Relaxed crystal structures

ZnBeSi2N4 (Pc), relaxed in HSEsol:
{"group": "Pn", "cell": {"a": 5.963, "b": 5.089, "c": 4.817, "beta": 90.01}, "sites": [["Zn", "2a", 0.625, 0.8337, 0], ["Be", "2a", 0.8736, 0.3396, 0.0017], ["Si", "2a", 0.1258, 0.8212, 0.0005], ["Si", "2a", 0.3752, 0.3357, 0.0002], ["N", "2a", 0.6325, 0.8454, 0.4169], ["N", "2a", 0.8516, 0.3496, 0.3669], ["N", "2a", 0.1212, 0.7934, 0.3614], ["N", "2a", 0.3986, 0.3425, 0.3609]]}

ZnBeSi2N4 (Pc), relaxed in r2SCAN:
{"group": "Pc", "cell": {"a": 7.703, "b": 5.123, "c": 7.727, "beta": 101.88}, "sites": [["Zn", "2a", 0.6875, 0.8311, 0.3125], ["Zn", "2a", 0.0697, 0.3312, 0.9431], ["Be", "2a", 0.5652, 0.3411, 0.4405], ["Be", "2a", 0.1943, 0.8367, 0.8158], ["Si", "2a", 0.9463, 0.8287, 0.0645], ["Si", "2a", 0.4412, 0.8269, 0.5743], ["Si", "2a", 0.8177, 0.326, 0.1939], ["Si", "2a", 0.3202, 0.3307, 0.6949], ["N", "2a", 0.8758, 0.8553, 0.5279], ["N", "2a", 0.3881, 0.842, 1.02], ["N", "2a", 0.7724, 0.3569, 0.6156], ["N", "2a", 0.2726, 0.3393, 0.1494], ["N", "2a", 0.1369, 0.8385, 0.2341], ["N", "2a", 0.6247, 0.7935, 0.7494], ["N", "2a", 1, 0.2977, 0.373], ["N", "2a", 0.4822, 0.3374, 0.8901]]}

ZnBeSi2N4 (Pna21), relaxed in r2SCAN:
{"group": "Pna2_1", "cell": {"a": 10.223, "b": 5.996, "c": 4.847}, "sites": [["Zn", "4a", 0.9174, 0.2574, 0], ["Si", "4a", 0.9103, 0.7561, 0.0003], ["Be", "4a", 0.1696, 0.4928, 0.0008], ["Si", "4a", 0.1685, -0.0051, 0.0005], ["N", "4a", 0.9228, 0.2476, 0.4171], ["N", "4a", 0.8961, 0.7593, 0.3603], ["N", "4a", 0.1738, 0.4705, 0.3666], ["N", "4a", 0.1728, 0.0183, 0.3602]]}

ZnBeAlPN4 (Pc), relaxed in r2SCAN:
{"group": "Pn", "cell": {"a": 6.055, "b": 5.097, "c": 4.857, "beta": 90.05}, "sites": [["Zn", "2a", 0.625, 0.8379, 0], ["Be", "2a", 0.8734, 0.3261, 0.0014], ["P", "2a", 0.1245, 0.8196, 0.0022], ["Al", "2a", 0.3729, 0.3344, -0.0012], ["N", "2a", 0.6163, 0.8653, 0.417], ["N", "2a", 0.8413, 0.3246, 0.3649], ["N", "2a", 0.1338, 0.7931, 0.3416], ["N", "2a", 0.4071, 0.3422, 0.3855]]}

ZnBeAlSi2N5 (P1), relaxed in r2SCAN:
{"group": "P1", "cell": {"a": 6.05, "b": 13.01, "c": 4.875, "alpha": 90.02, "beta": 90, "gamma": 83.59}, "sites": [["Zn", "1a", 0.641, 0.934, 0], ["Si", "1a", 0.1424, 0.9264, 0.0051], ["N", "1a", 0.6395, 0.9384, 0.4137], ["N", "1a", 0.1421, 0.919, 0.3579], ["Zn", "1a", 0.1017, 0.0652, 0.4995], ["Si", "1a", 0.6021, 0.0694, 0.4976], ["N", "1a", 0.1133, 0.0583, 0.9148], ["N", "1a", 0.5947, 0.0806, 0.8572], ["Be", "1a", 0.8354, 0.1324, -0.0009], ["Si", "1a", 0.337, 0.1303, -0.0019], ["N", "1a", 0.8114, 0.1361, 0.3647], ["N", "1a", 0.3609, 0.1338, 0.357], ["Be", "1a", 0.304, 0.2585, 0.499], ["Si", "1a", 0.8065, 0.2606, 0.4975], ["N", "1a", 0.282, 0.2547, 0.8648], ["N", "1a", 0.8321, 0.258, 0.8565], ["Zn", "1a", 0.5407, 0.325, -0.0012], ["Si", "1a", 0.0415, 0.3225, -0.0021], ["N", "1a", 0.5479, 0.3316, 0.4145], ["N", "1a", 0.0388, 0.3108, 0.3569], ["Zn", "1a", 0.0094, 0.4581, 0.499], ["Si", "1a", 0.5089, 0.4631, 0.5], ["N", "1a", 0.0174, 0.4551, 0.9152], ["N", "1a", 0.5007, 0.4716, 0.86], ["Be", "1a", 0.7355, 0.5272, 0.0009], ["Si", "1a", 0.2452, 0.5239, -0.0012], ["N", "1a", 0.7198, 0.5305, 0.368], ["N", "1a", 0.2658, 0.5271, 0.3591], ["Be", "1a", 0.2122, 0.6536, 0.5029], ["Si", "1a", 0.7055, 0.6557, 0.5003], ["N", "1a", 0.2056, 0.6488, 0.8699], ["N", "1a", 0.7091, 0.6548, 0.8607], ["Al", "1a", 0.4388, 0.7201, -0.0019], ["Al", "1a", 0.9435, 0.721, -0.0029], ["N", "1a", 0.4516, 0.7212, 0.3882], ["N", "1a", 0.9334, 0.7172, 0.3863], ["Al", "1a", 0.908, 0.8581, 0.5003], ["Al", "1a", 0.4071, 0.8599, 0.5019], ["N", "1a", 0.9305, 0.8595, 0.8823], ["N", "1a", 0.3857, 0.8582, 0.8837]]}

ZnBeAlPN4 (I-4), relaxed in r2SCAN:
{"group": "I-4", "cell": {"a": 4.299, "c": 8.085}, "sites": [["Zn", "2a", 0, 0, 0], ["P", "2b", 0, 0, 0.5], ["Be", "2c", 0, 0.5, 0.25], ["Al", "2d", 0, 0.5, 0.75], ["N", "8g", 0.2759, 0.2941, 0.1254]]}

Zn3Si5C2N6 (I-43m), relaxed in r2SCAN:
{"group": "I-43m", "cell": {"a": 8.694}, "sites": [["Zn", "12d", 0.25, 0.5, 0], ["Si", "12e", 0.2475, 0, 0], ["Si", "8c", 0.2417, 0.2417, 0.2417], ["C", "8c", 0.8707, 0.8707, 0.8707], ["N", "24g", 0.1214, 0.1214, 0.352]]}

LiZnSiPN4 (I-4), relaxed in r2SCAN:
{"group": "I-4", "cell": {"a": 4.482, "c": 7.751}, "sites": [["Zn", "2a", 0, 0, 0], ["Si", "2b", 0, 0, 0.5], ["Li", "2c", 0, 0.5, 0.25], ["P", "2d", 0, 0.5, 0.75], ["N", "8g", 0.3177, 0.239, 0.1282]]}

ZnBeAlPN4 (Pna21), relaxed in r2SCAN:
{"group": "Pna2_1", "cell": {"a": 10.201, "b": 6.058, "c": 4.855}, "sites": [["Zn", "4a", 0.919, 0.253, 0], ["P", "4a", 0.9097, 0.7447, 0.0022], ["Be", "4a", 0.1642, 0.5018, 0.0014], ["Al", "4a", 0.1661, 1.0019, -0.0008], ["N", "4a", 0.9328, 0.2535, 0.4169], ["N", "4a", 0.8964, 0.7367, 0.3417], ["N", "4a", 0.1642, 0.4693, 0.3641], ["N", "4a", 0.1692, 0.0351, 0.3861]]}

ZnBeAlPN4 (P21/c), relaxed in r2SCAN:
{"group": "P2_1/n", "cell": {"a": 6.097, "b": 10.215, "c": 4.881, "beta": 89.93}, "sites": [["Zn", "4e", 0.7511, 0.4125, 0.2851], ["P", "4e", 0.2442, 0.409, 0.3117], ["Be", "4e", 0.4979, 0.1629, 0.3112], ["Al", "4e", 0.9977, 0.1652, 0.3086], ["N", "4e", 0.4626, 0.3309, 0.194], ["N", "4e", 0.0328, 0.3352, 0.1728], ["N", "4e", 0.2539, 0.0685, 0.2425], ["N", "4e", 0.7358, 0.1082, 0.1508]]}

ZnAl2SiN4 (Cmc21), relaxed in r2SCAN:
{"group": "Cmc2_1", "cell": {"a": 6.223, "b": 10.586, "c": 5.02}, "sites": [["Zn", "4a", 0, 0.3332, 0.5], ["Si", "4a", 0, 0.165, 0.0012], ["Al", "8b", 0.256, 0.4152, -0.0015], ["N", "4a", 0, 0.1589, 0.3485], ["N", "4a", 0, 0.3266, 0.9075], ["N", "8b", 0.274, 0.4157, 0.376]]}

ZnAl2SiN4 (Pnma), relaxed in r2SCAN:
{"group": "Pnma", "cell": {"a": 10.602, "b": 6.255, "c": 5.066}, "sites": [["Zn", "4c", 0.4113, 0.75, 0.3029], ["Si", "4c", 0.4106, 0.25, 0.3174], ["Al", "8d", 0.1643, 0.4991, 0.3168], ["N", "8d", 0.3325, 0.4725, 0.1899], ["N", "4c", 0.0734, 0.25, 0.2341], ["N", "4c", 0.1027, 0.75, 0.1636]]}
